Relaxed structures from a DFT study of CpH adsorbed on Cu(111)

They can include metastable forms and reference structures, such as a clean host or a free molecule. Learned potentials proposed many of the starting structures, and made any amorphous part.

A slab (C5Cu64H6), relaxed in rev-vdW-DF2 with the first 32 atoms held:
75
Lattice="10.2041 0 0 -5.102 8.837 0 0 0 22.5" pbc="T T F"
Cu 1.276 0.736 6
Cu 3.826 0.736 6
Cu 6.378 0.736 6
Cu 8.929 0.736 6
Cu 0 2.946 6
Cu 2.551 2.946 6
Cu 5.102 2.946 6
Cu 7.653 2.946 6
Cu -1.276 5.155 6
Cu 1.275 5.155 6
Cu 3.826 5.155 6
Cu 6.378 5.155 6
Cu -2.551 7.364 6
Cu 0 7.364 6
Cu 2.551 7.364 6
Cu 5.102 7.364 6
Cu 0 0 8.083
Cu 2.551 0 8.083
Cu 5.102 0 8.083
Cu 7.653 0 8.083
Cu -1.276 2.209 8.083
Cu 1.275 2.209 8.083
Cu 3.826 2.209 8.083
Cu 6.378 2.209 8.083
Cu -2.551 4.418 8.083
Cu 0 4.418 8.083
Cu 2.551 4.418 8.083
Cu 5.102 4.418 8.083
Cu -3.827 6.628 8.083
Cu -1.276 6.628 8.083
Cu 1.276 6.628 8.083
Cu 3.826 6.628 8.083
Cu -0.036 1.488 10.127
Cu 2.517 1.493 10.144
Cu 5.068 1.49 10.144
Cu 1.245 3.706 10.127
Cu 3.794 3.708 10.132
Cu 2.513 5.915 10.14
Cu 5.067 5.912 10.133
Cu -3.865 8.116 10.132
Cu -1.307 8.122 10.144
Cu 1.247 8.118 10.135
Cu 3.788 8.123 10.14
Cu 7.616 1.513 10.175
Cu -1.334 3.716 10.219
Cu 6.361 3.689 10.17
Cu -2.564 5.902 10.172
Cu -0.053 5.904 10.175
Cu 0.003 2.944 12.139
Cu 6.318 0.743 12.195
Cu 8.89 0.747 12.192
Cu 1.237 0.754 12.2
Cu 3.778 0.764 12.219
Cu 2.516 2.97 12.201
Cu 5.023 2.959 12.174
Cu 1.251 5.183 12.192
Cu 3.777 5.183 12.201
Cu 6.309 5.195 12.157
Cu -2.601 7.424 12.174
Cu -0.033 7.416 12.193
Cu 2.511 7.389 12.21
Cu 5.053 7.395 12.202
Cu 7.593 2.933 12.369
Cu -1.286 5.211 12.369
H 0.102 2.81 14.421
C 7.211 3.889 14.496
C -2.218 5.128 14.495
C 8.08 2.806 14.598
H 6.125 3.85 14.583
C -0.864 4.817 14.596
H -2.654 6.123 14.589
H 7.774 1.789 14.838
H -0.078 5.535 14.826
C -0.742 3.341 14.893
H -0.576 3.241 15.99

A slab (C5Cu64H6), relaxed in rev-vdW-DF2 with the first 32 atoms held:
75
Lattice="10.2041 0 0 -5.102 8.837 0 0 0 22.5" pbc="T T F"
Cu 1.276 0.736 6
Cu 3.826 0.736 6
Cu 6.378 0.736 6
Cu 8.929 0.736 6
Cu 0 2.946 6
Cu 2.551 2.946 6
Cu 5.102 2.946 6
Cu 7.653 2.946 6
Cu -1.276 5.155 6
Cu 1.275 5.155 6
Cu 3.826 5.155 6
Cu 6.378 5.155 6
Cu -2.551 7.364 6
Cu 0 7.364 6
Cu 2.551 7.364 6
Cu 5.102 7.364 6
Cu 0 0 8.083
Cu 2.551 0 8.083
Cu 5.102 0 8.083
Cu 7.653 0 8.083
Cu -1.276 2.209 8.083
Cu 1.275 2.209 8.083
Cu 3.826 2.209 8.083
Cu 6.378 2.209 8.083
Cu -2.551 4.418 8.083
Cu 0 4.418 8.083
Cu 2.551 4.418 8.083
Cu 5.102 4.418 8.083
Cu -3.827 6.628 8.083
Cu -1.276 6.628 8.083
Cu 1.276 6.628 8.083
Cu 3.826 6.628 8.083
Cu -0.028 1.49 10.135
Cu 2.512 1.495 10.14
Cu 5.064 1.488 10.132
Cu 7.622 1.494 10.144
Cu -1.309 3.699 10.144
Cu 3.791 3.697 10.127
Cu 6.343 3.702 10.144
Cu -2.584 5.917 10.132
Cu 5.072 5.915 10.127
Cu -3.865 8.124 10.14
Cu -1.31 8.121 10.133
Cu 1.238 3.722 10.175
Cu -0.017 5.898 10.17
Cu 2.493 5.925 10.219
Cu 1.263 8.111 10.172
Cu 3.774 8.113 10.175
Cu 3.83 5.153 12.139
Cu 1.235 0.761 12.21
Cu 3.778 0.766 12.202
Cu 6.328 0.795 12.175
Cu 8.896 0.787 12.193
Cu -0.06 2.952 12.195
Cu 2.513 2.956 12.192
Cu 5.063 2.962 12.2
Cu 7.605 2.973 12.219
Cu -1.355 5.168 12.174
Cu 6.343 5.179 12.201
Cu -2.601 7.392 12.201
Cu -0.069 7.404 12.157
Cu 5.078 7.392 12.192
Cu 1.215 5.141 12.369
Cu 2.541 7.419 12.37
H 3.928 5.008 14.42
C 0.836 6.098 14.496
C 1.616 7.334 14.497
C 1.702 5.011 14.597
H -0.25 6.06 14.584
C 2.968 7.018 14.597
H 1.181 8.329 14.591
H 1.393 3.995 14.836
H 3.757 7.733 14.826
C 3.086 5.541 14.892
H 3.251 5.439 15.989

A slab (C5Cu64H6), relaxed in rev-vdW-DF2 with the first 32 atoms held:
75
Lattice="10.2041 0 0 -5.102 8.837 0 0 0 22.5" pbc="T T F"
Cu 1.276 0.736 6
Cu 3.826 0.736 6
Cu 6.378 0.736 6
Cu 8.929 0.736 6
Cu 0 2.946 6
Cu 2.551 2.946 6
Cu 5.102 2.946 6
Cu 7.653 2.946 6
Cu -1.276 5.155 6
Cu 1.275 5.155 6
Cu 3.826 5.155 6
Cu 6.378 5.155 6
Cu -2.551 7.364 6
Cu 0 7.364 6
Cu 2.551 7.364 6
Cu 5.102 7.364 6
Cu 0 0 8.083
Cu 2.551 0 8.083
Cu 5.102 0 8.083
Cu 7.653 0 8.083
Cu -1.276 2.209 8.083
Cu 1.275 2.209 8.083
Cu 3.826 2.209 8.083
Cu 6.378 2.209 8.083
Cu -2.551 4.418 8.083
Cu 0 4.418 8.083
Cu 2.551 4.418 8.083
Cu 5.102 4.418 8.083
Cu -3.827 6.628 8.083
Cu -1.276 6.628 8.083
Cu 1.276 6.628 8.083
Cu 3.826 6.628 8.083
Cu -0.036 1.488 10.127
Cu 2.517 1.493 10.144
Cu 5.068 1.49 10.144
Cu 1.245 3.706 10.127
Cu 3.794 3.708 10.132
Cu 2.513 5.915 10.14
Cu 5.067 5.912 10.133
Cu -3.865 8.116 10.132
Cu -1.307 8.121 10.144
Cu 1.247 8.118 10.135
Cu 3.788 8.122 10.14
Cu 7.616 1.513 10.175
Cu -1.334 3.716 10.22
Cu 6.361 3.689 10.17
Cu -2.564 5.902 10.172
Cu -0.053 5.904 10.175
Cu 0.003 2.944 12.139
Cu 6.318 0.743 12.195
Cu 8.891 0.746 12.192
Cu 1.237 0.754 12.2
Cu 3.778 0.764 12.219
Cu 2.516 2.97 12.201
Cu 5.023 2.958 12.174
Cu 1.251 5.183 12.192
Cu 3.777 5.183 12.201
Cu 6.309 5.194 12.157
Cu -2.601 7.424 12.174
Cu -0.033 7.415 12.193
Cu 2.511 7.388 12.21
Cu 5.053 7.394 12.202
Cu 7.594 2.932 12.369
Cu -1.287 5.211 12.37
H 0.11 2.814 14.422
C 7.213 3.877 14.498
C -2.222 5.12 14.498
C 8.088 2.799 14.599
H 6.127 3.832 14.585
C -0.867 4.816 14.598
H -2.664 6.112 14.592
H 7.788 1.779 14.836
H -0.084 5.538 14.829
C -0.737 3.34 14.894
H -0.57 3.239 15.991
